Relaxed surfaces of KMoSbO5 (P21/c)

Miller indices refer to the conventional cell with roughly a = 9.3 Å, b = 11.7 Å, c = 5.8 Å, beta = 107.9°. A slab's termination, or an adsorbate's site, needn't be the most stable one. Unless it was free, the lattice is the bulk crystal's, which may come from another functional.

A (120) slab (12 K, 12 Mo, 60 O and 12 Sb atoms), relaxed in r2SCAN+rVV10:
96
Lattice="5.6461 0 0 0.0067 20.7136 0 0 0 31.8488" pbc="T T F"
O 2.507 3.911 8.015
K 0.052 14.942 9.479
Mo 2.936 3.768 9.654
O 2.224 13.51 9.661
O 4.659 3.982 9.816
K 5.586 6.498 10.271
O 3.601 16.294 10.336
O 2.378 2.129 10.354
Sb 0.423 10.261 10.432
Sb 2.546 0.136 10.546
O 4.47 9.06 10.46
O 2.106 5.035 10.588
O 1.53 8.687 10.826
Mo 2.924 12.916 11.136
O 4.661 13.185 11.126
O 2.542 11.121 11.23
O 0.992 16.572 11.423
O 4.16 0.495 11.638
Mo 2.671 17 11.609
O 2.802 18.798 11.566
O 3.423 6.911 11.905
Sb 3.16 8.999 11.906
O 1.248 0.363 12.036
K 0.163 3.003 11.958
Sb 5.394 19.842 12.322
O 0.006 10.639 12.38
O 2.214 13.755 12.507
O 3.307 3.964 12.797
O 0.842 5.521 12.819
Mo 2.578 5.557 12.817
K 5.523 14.907 13.223
O 3.309 16.503 13.227
K 2.93 1.617 13.962
Mo 0.243 11.032 14.136
O 5.102 20.536 14.178
O 2.914 6.176 14.504
O 1.928 11.152 14.484
O 5.112 12.528 14.541
O 0.519 2.638 14.758
Sb 5.362 7.496 14.994
O 5.155 9.655 15.039
K 2.717 13.712 15.142
Sb 3.084 17.401 15.233
O 1.53 16.186 15.32
O 5.587 5.304 15.716
O 4.382 15.988 15.681
Mo 0.245 20.209 15.837
O 1.926 20.605 15.776
Mo 5.415 3.573 16.012
O 3.733 3.177 16.073
O 0.072 18.478 16.133
O 1.278 7.794 16.167
O 4.13 7.596 16.529
Sb 2.576 6.38 16.616
K 2.943 10.07 16.707
O 0.505 14.126 16.809
Sb 0.298 16.286 16.855
O 5.134 0.43 17.091
O 0.548 11.254 17.308
O 2.745 17.606 17.345
O 3.731 12.63 17.365
O 0.558 3.246 17.671
Mo 5.416 12.75 17.713
K 2.723 1.451 17.887
O 2.35 7.279 18.622
K 0.136 8.875 18.626
Mo 3.082 18.225 19.032
O 4.818 18.261 19.03
O 2.352 19.817 19.052
O 3.446 10.027 19.342
Sb 0.266 3.94 19.526
O 0.007 13.143 19.468
O 4.405 2.705 19.813
K 5.49 0.065 19.891
Sb 2.5 14.783 19.943
O 2.237 16.871 19.944
O 1.493 2.573 20.211
Mo 2.988 6.782 20.239
O 2.857 4.984 20.283
O 4.668 7.21 20.426
O 3.117 12.661 20.619
O 0.998 10.597 20.722
Mo 2.736 10.866 20.713
O 4.13 15.095 21.022
Sb 3.107 2.932 21.303
O 3.553 18.747 21.261
Sb 5.237 13.521 21.417
O 1.189 14.721 21.389
O 3.275 0.939 21.495
O 2.059 7.488 21.513
K 0.073 17.283 21.577
O 1 19.8 22.033
O 3.435 10.272 22.188
Mo 2.724 20.014 22.194
K 5.607 8.84 22.37
O 3.152 19.871 23.834

A (110) slab (8 K, 8 Mo, 40 O and 8 Sb atoms), relaxed in r2SCAN+rVV10:
64
Lattice="5.6461 0 0 -2.8197 14.094 0 0 0 30.6545" pbc="T T F"
O 0.401 7.084 7.769
O 3.025 0.822 8.161
O 3.682 7.323 9.278
Mo -0.244 7.546 9.27
O 0.133 9.263 9.707
Sb -0.278 11.538 9.757
Mo 3.069 0.93 9.86
K 2.674 5 10.009
O 4.742 1.045 10.37
O 2.23 2.381 10.418
O 0.459 6.425 10.574
O -0.45 13.42 10.569
O 1.336 11.398 10.908
Sb 2.516 9.844 11.075
O -1.559 11.026 11.192
K 0.026 3.046 11.735
K 2.904 13.432 12.058
O 4.398 5.415 12.473
O 1.624 5.174 12.655
Sb 0.292 6.631 12.658
O 2.295 9.985 13.086
O 3.376 3.033 13.338
O 3.579 0.119 13.504
O 1.023 1.361 13.544
K 0.079 11.653 13.471
Sb 3.122 5.066 13.932
Mo 2.679 1.504 14.035
O 2.936 7.34 14.033
Mo 3.075 9.049 14.488
O -0.898 9.463 14.618
O -2.259 12.388 14.673
O 0.094 6.035 14.838
O 2.739 1.669 15.817
O 2.272 9.41 15.982
O 0.912 12.335 16.037
Mo 2.585 12.749 16.166
O 5.543 0.364 16.622
Mo 0.154 6.2 16.619
Sb -0.289 2.638 16.723
O 1.81 6.343 17.11
O -0.746 7.585 17.151
K -0.065 10.145 17.183
O -0.543 4.672 17.317
O -2.281 11.813 17.568
Sb 2.541 1.073 17.996
O 1.209 2.53 18
O 4.082 2.289 18.182
K 2.755 8.366 18.596
K 2.807 4.658 18.919
O 1.572 10.772 19.462
Sb 3.144 11.954 19.579
O -1.323 10.4 19.746
O 2.374 1.279 20.081
O 0.463 8.378 20.086
O 0.604 5.323 20.237
O 3.737 6.66 20.285
K 0.159 2.704 20.645
Mo -0.236 6.774 20.795
Sb 0.292 10.26 20.898
O -0.12 12.535 20.948
Mo 3.077 0.158 21.384
O 4.798 0.381 21.377
O -0.192 6.882 22.494
O 2.432 0.62 22.886

A (010) slab (4 K, 4 Mo, 20 O and 4 Sb atoms), relaxed in r2SCAN+rVV10:
32
Lattice="5.6461 0 0 -2.8197 8.7639 0 0 0 27.8167" pbc="T T F"
O -0.365 6.781 7.877
Mo 0.195 7.006 9.469
O 1.952 6.976 9.497
K -0.043 0.809 9.929
O -0.357 8.585 10.046
Sb 3.073 4.415 10.191
O -0.438 5.558 10.497
O 1.47 3.346 10.821
O 4.27 3.166 11.2
O 2.758 5.502 11.878
Sb 0.144 4.152 12.015
K 2.734 1.146 12.313
O 2.185 8.371 12.344
Mo 3.016 6.977 12.946
O -0.944 7.341 13.058
O 0.426 2.238 13.255
O 2.4 6.526 14.562
O 3.771 1.423 14.759
Mo -0.189 1.787 14.871
O 0.642 0.392 15.472
K 0.092 7.618 15.504
Sb 2.683 4.612 15.802
O 0.068 3.262 15.939
O -1.443 5.597 16.617
O 1.357 5.418 16.996
O 3.265 3.206 17.319
Sb -0.247 4.349 17.626
O 3.183 0.179 17.771
K 2.869 7.955 17.888
O 0.875 1.788 18.319
Mo 2.632 1.757 18.348
O 3.191 1.983 19.939

A (130) slab (16 K, 16 Mo, 80 O and 16 Sb atoms), relaxed in r2SCAN+rVV10:
128
Lattice="5.6461 0 0 -2.813 28.5146 0 0 0 32.0555" pbc="T T F"
O 2.484 21.155 7.931
O 5.262 2.444 8.115
Sb 0.41 27.878 9.328
O 2.025 1.915 9.547
O -1.219 26.707 9.539
Mo 0.268 2.001 9.628
Mo 2.925 21.279 9.567
O -1.002 21.545 9.677
K -0.063 24.126 9.736
O 1.514 26.341 9.933
O 5.253 0.332 10.088
O 2.074 22.655 10.306
O 2.403 19.75 10.515
O -0.163 3.253 10.822
K 0.023 11.693 10.79
Sb 2.544 17.789 10.912
K 2.88 3.974 10.992
Sb -2.531 26.827 10.972
O 2.112 10.128 11.157
O 3.512 13.1 11.336
O -2.239 24.725 11.312
O 0.026 28.35 11.305
K 0.17 20.872 11.915
O -1.488 18.255 11.959
O 2.789 15.811 12.139
O 0.945 13.61 12.422
O 1.254 18.182 12.373
O 0.85 23.498 12.44
Mo 2.586 23.527 12.417
Sb 0.28 6.956 12.496
Mo 2.634 14.053 12.486
O 4.552 10.127 12.639
O 3.324 21.949 12.624
Mo 2.831 9.806 12.7
O 4.337 5.782 12.818
Sb -0.259 17.019 12.846
Mo 3.097 0.558 12.928
O 2.38 2.141 13.012
O 2.51 8.002 13.071
O 4.792 0.71 13.229
O 1.482 5.546 13.179
K -0.085 3.288 13.431
O 2.085 10.824 13.909
O 2.936 24.377 14.013
O 3.286 13.789 14.147
K 2.933 19.765 14.068
O -0.466 27.925 14.106
Sb 3.033 6.248 14.211
O -0.089 7.717 14.313
Sb -0.278 25.762 14.279
K -0.142 12.257 14.473
O -0.545 18.021 14.558
O 0.527 20.911 14.706
O 3.335 4.12 14.91
O -0.045 23.695 15.292
O 1.292 26.218 15.398
K 0.133 0.023 15.591
O 0.977 2.719 15.81
Mo -0.225 22.016 15.812
O -1.499 26.071 15.797
O -1.906 21.63 15.935
O 3.487 1.43 15.987
Mo 0.168 8.475 15.972
Sb 3.077 15.055 16.017
Sb 2.589 24.883 16.039
Mo 2.665 2.949 16.083
O -0.653 9.994 16.068
O 1.926 18.308 16.121
O 1.856 8.705 16.245
Mo 0.245 17.922 16.243
O 1.519 13.868 16.258
K 2.7 11.401 16.465
O -1.272 13.721 16.657
O 0.065 16.244 16.763
O -0.502 7.304 17.145
O -0.507 19.027 17.35
O 0.565 21.918 17.498
K 0.163 27.681 17.583
O 2.922 3.707 17.742
Sb -0.2 5.176 17.844
Sb 0.298 14.176 17.777
O 0.486 12.013 17.949
O 2.38 26.15 17.909
O 2.73 15.561 18.043
K 2.733 20.173 17.987
O 0.748 0.6 18.146
K 2.918 8.136 18.625
O 3.687 10.714 18.826
O 1.351 5.878 18.877
O 0.323 3.422 18.985
O 0.454 9.283 19.044
Mo -0.263 10.865 19.128
O 4.142 5.642 19.237
Sb 0.279 22.919 19.21
O 3.928 1.297 19.416
Mo 0.002 1.618 19.356
O 2.342 17.989 19.432
Sb 2.553 4.467 19.56
O -0.83 16.44 19.615
Mo 3.08 16.412 19.639
Mo 3.032 25.886 19.569
O -0.925 26.329 19.633
O -1.234 21.756 19.683
O 2.877 24.127 19.916
K -0.15 19.067 20.141
O 1.508 21.683 20.096
O 2.259 15.213 20.744
O 2.154 26.838 20.72
O -0.006 11.588 20.751
O 0.721 1.295 20.898
K -0.047 7.449 21.064
Sb 2.551 13.111 21.084
Sb 3.122 22.15 21.144
O 2.996 8.171 21.234
K -0.003 28.245 21.265
O 3.264 20.188 21.54
O 3.593 17.283 21.75
O 3.226 11.092 21.968
O 4.153 13.597 22.122
K 0.083 15.812 22.319
Mo 2.565 9.422 22.427
O 1.022 18.393 22.378
O 0.808 9.509 22.509
O 1.239 13.231 22.516
Mo 2.741 18.659 22.489
Sb -0.389 12.06 22.727
O 3.217 8.979 23.94
O 3.182 18.783 24.125

A (22-1) slab (16 K, 16 Mo, 80 O and 16 Sb atoms), relaxed in r2SCAN+rVV10:
128
Lattice="12.1897 0 0 4.3409 13.7021 0 0 0 28.2105" pbc="T T F"
O 3.889 4.036 7.524
Sb 6.991 6.637 7.638
O 6.037 2.259 7.992
O 8.879 5.907 8.128
O 4.88 7.251 8.074
O 8.387 10.674 8.065
O 2.708 0.913 8.162
O 14.211 8 8.278
O 13.286 12.662 8.532
Mo 5.173 3.625 8.596
O 6.454 5.038 8.718
K 11.583 6.915 8.673
K 10.904 13.558 8.932
O 7.455 8.051 8.975
K 1.761 3.581 9.083
Sb 8.904 4.257 9.145
Mo 3.437 7.43 9.129
Sb 14.951 13.173 9.145
Mo 8.552 9.508 9.297
O 10.233 9.049 9.369
K 12.858 10.254 9.407
Mo 2.65 0.196 9.717
O 10.753 4.644 9.818
Sb 5.041 10.489 9.81
O 15.474 11.354 9.804
O 5.889 12.473 9.778
O 2.99 5.926 9.875
O 4.481 3.227 10.162
O 8.586 13.484 10.275
O 3.87 8.688 10.364
O 1.95 1.473 10.811
O 7.611 1.529 10.915
O 8.243 4.995 10.905
O 8.018 10.212 10.858
O 14.362 13.59 11.109
O 12.298 6.425 11.292
O 11.508 11.961 11.336
O 12.747 3.65 11.62
O 5.608 6.086 11.632
O 10.075 2.701 11.788
Sb 11.075 4.678 11.77
O 13.166 9.149 11.808
O 5.296 10.604 11.776
Mo 9.039 1.241 11.85
K 5.115 1.534 12.167
K 3.323 4.686 12.171
Mo 7.02 5.304 12.236
Sb 0.754 1.884 12.491
Mo 12.987 7.576 12.521
K 14.815 11.213 12.505
Sb 7.013 11.07 12.622
O 6.534 3.839 13.027
K 4.688 8.22 12.979
Sb 9.004 8.301 12.982
Mo 11.086 11.633 12.982
O 2.328 6.983 13.081
O 9.983 10.211 13.166
O 2.479 2.393 13.296
O 7.301 9.243 13.303
O 7.813 6.417 13.392
O 8.594 0.853 13.48
O 10.209 13.042 13.72
O 11.84 7.618 13.898
O 12.521 11.342 13.905
O 12.123 2.95 14.312
O 15.783 12.928 14.305
O 5.905 11.228 14.49
O 3.18 9.715 14.731
O 3.96 4.15 14.819
O 4.472 1.325 14.907
O 9.294 8.175 14.914
O 1.79 0.357 15.045
O 9.445 3.585 15.13
Sb 2.769 2.266 15.228
K 7.086 2.348 15.231
O 5.239 6.729 15.184
Mo 5.028 12.636 15.228
Sb 9.101 13.2 15.589
Mo 10.976 2.992 15.69
Sb 11.019 8.684 15.719
K 13.489 13.057 15.705
Mo 4.753 5.264 15.974
K 8.45 5.882 16.04
K 6.658 9.034 16.043
O 10.797 1.418 16.403
Sb 12.888 5.89 16.44
O 13.888 7.867 16.423
Mo 14.924 9.327 16.36
O 10.818 13.666 16.434
O 6.165 4.482 16.578
O 11.216 6.918 16.591
O 11.665 4.143 16.919
O 4.606 12.309 16.875
O 13.942 10.68 17.101
O 3.53 5.573 17.306
O 4.162 9.039 17.295
O 3.755 0.356 17.353
O 9.823 9.095 17.4
O 7.903 1.879 17.846
O 7.528 10.786 17.935
O 7.292 7.341 18.049
O 8.783 4.642 18.336
Sb 6.732 0.079 18.401
O 13.21 5.924 18.393
O 10.225 11.797 18.433
O 12.83 12.915 18.407
Mo 9.124 10.372 18.493
K 11.105 0.314 18.803
O 1.54 1.519 18.841
Mo 3.221 1.06 18.914
Mo 8.336 3.138 19.082
Sb 2.87 6.311 19.065
K 10.012 6.986 19.127
Sb 13.353 11.097 19.066
O 4.318 2.517 19.235
K 5.211 10.712 19.278
K 12.38 3.653 19.538
O 5.319 5.53 19.493
Mo 6.6 6.942 19.615
O 15.018 11.608 19.679
O 9.752 2.568 19.933
O 9.065 9.655 20.049
O 6.893 3.317 20.136
O 2.894 4.66 20.083
O 7.727 13.596 20.145
O 5.736 8.309 20.219
Sb 4.782 3.931 20.573
O 7.884 6.532 20.687

A (121) slab (16 K, 16 Mo, 80 O and 16 Sb atoms), relaxed in r2SCAN+rVV10 with the first 56 atoms held:
128
Lattice="12.1851 0 0 -4.3395 13.7039 0 0 0 29.2042" pbc="T T F"
O 4.721 2.437 12.187
O 9.491 6.578 12.288
O 0.028 5.859 12.397
K 7.117 8.02 12.538
O -2.608 9.294 12.525
O 2.242 1.129 12.6
Sb 7.852 0.866 12.718
Mo 0.936 4.328 12.669
K 5.156 4.994 12.832
Sb -1.135 7.688 12.759
Mo -2.48 11.077 12.808
O 8.126 11.798 12.888
O 4.476 7.653 13.045
K 11.786 0.754 13.101
Mo 2.897 8.374 13.125
Sb 9.089 4.882 13.215
Sb 1.552 11.764 13.175
Mo 3.821 1.42 13.265
O 2.514 4.618 13.333
O 3.025 10.157 13.409
K 5.485 11.432 13.395
O 0.389 13.593 13.536
O 3.11 12.874 13.645
O 0.035 3.311 13.747
O 7.53 5.662 14.135
O 9.326 1.12 14.322
O 1.996 7.648 14.417
O -1.573 11.274 14.35
O 6.683 9.397 14.787
O 3.693 2.221 14.883
O 10.252 5.771 14.854
O 1.149 11.383 15.069
O 0.798 0.03 15.458
O 5.569 4.171 15.559
O 8.29 3.452 15.668
K 3.194 5.613 15.809
O 5.654 6.888 15.796
Mo 9.198 1.921 15.939
O 6.165 12.426 15.871
Sb 7.127 5.281 16.03
Sb -0.41 12.163 15.989
K 1.233 2.587 16.103
Mo 5.782 8.67 16.079
O 4.203 9.392 16.159
O 0.553 5.246 16.316
Mo -1.026 5.968 16.396
Sb -2.371 9.357 16.445
K 3.523 12.051 16.372
Sb 5.166 2.475 16.486
Mo 7.743 12.717 16.536
O 10.776 2.212 16.604
O -0.898 7.75 16.679
K 1.562 9.025 16.666
O -3.534 11.186 16.807
O -0.812 10.467 16.916
O 8.297 0.904 17.017
O 4.805 6.167 7.91
O 6.845 0.125 8.28
Sb 3.064 9.722 8.322
O 5.253 10.316 8.546
O 1.534 2.103 8.662
O 1.16 9.066 8.929
O 8.847 4.828 9.004
Sb 0.059 2.996 9.329
O 6.323 3.571 9.306
O 8.096 9.928 9.334
K -1.144 10.382 9.333
O 0.18 12.709 9.317
K 3.797 3.088 9.546
Mo 4.734 6.747 9.514
K 8.892 7.335 9.638
O 3.653 8.297 9.55
O 2.744 11.236 9.576
Mo 1.892 12.891 9.557
Mo 6.54 10.635 9.749
Sb 9.816 0.473 9.893
O 6.781 12.423 9.936
Mo 7.862 3.839 10.023
Sb 0.989 7.466 10.017
K -2.759 13.627 10.049
O 6.346 7.051 10.136
O 11.468 1.441 10.346
O 8.734 2.29 10.37
O 3.9 5.572 10.511
O -0.751 8.046 10.809
O 1.09 3.553 11.034
O 2.246 13.694 11.129
O 6.001 10.01 11.27
O -1.589 11.769 11.493
O 7.651 4.661 11.639
O 1.857 8.188 11.654
O 9.393 0.04 11.777
O 3.626 3.301 17.427
O 6.822 8.857 17.55
O 1.028 12.384 17.565
O 10.268 5.276 17.711
O 2.678 7.035 17.935
O 6.433 3.35 18.075
O 7.589 13.491 18.171
O -2.755 8.999 18.395
O 4.779 11.472 18.693
O 4.284 1.051 18.834
O 1.55 1.9 18.858
O 2.333 9.993 19.068
K -0.747 3.418 19.155
Sb 7.69 9.579 19.187
Mo 0.817 13.206 19.181
Sb 3.202 2.867 19.311
O 1.898 4.621 19.268
Mo 2.139 6.41 19.456
Mo 6.787 4.154 19.647
O 5.935 5.809 19.629
K -0.213 9.709 19.566
K 9.222 0.253 19.658
O 5.026 8.747 19.654
Mo 3.945 10.298 19.69
Sb 0.775 0.345 19.875
O 8.499 4.336 19.887
K 9.823 6.663 19.872
O 0.583 7.117 19.871
O 2.356 13.473 19.898
O -0.168 12.216 20.2
O 7.519 7.979 20.275
O 11.485 1.238 20.542
O 3.426 6.729 20.659
O 6.174 3.215 20.924
Sb 5.615 7.322 20.882
O 3.874 10.877 21.294
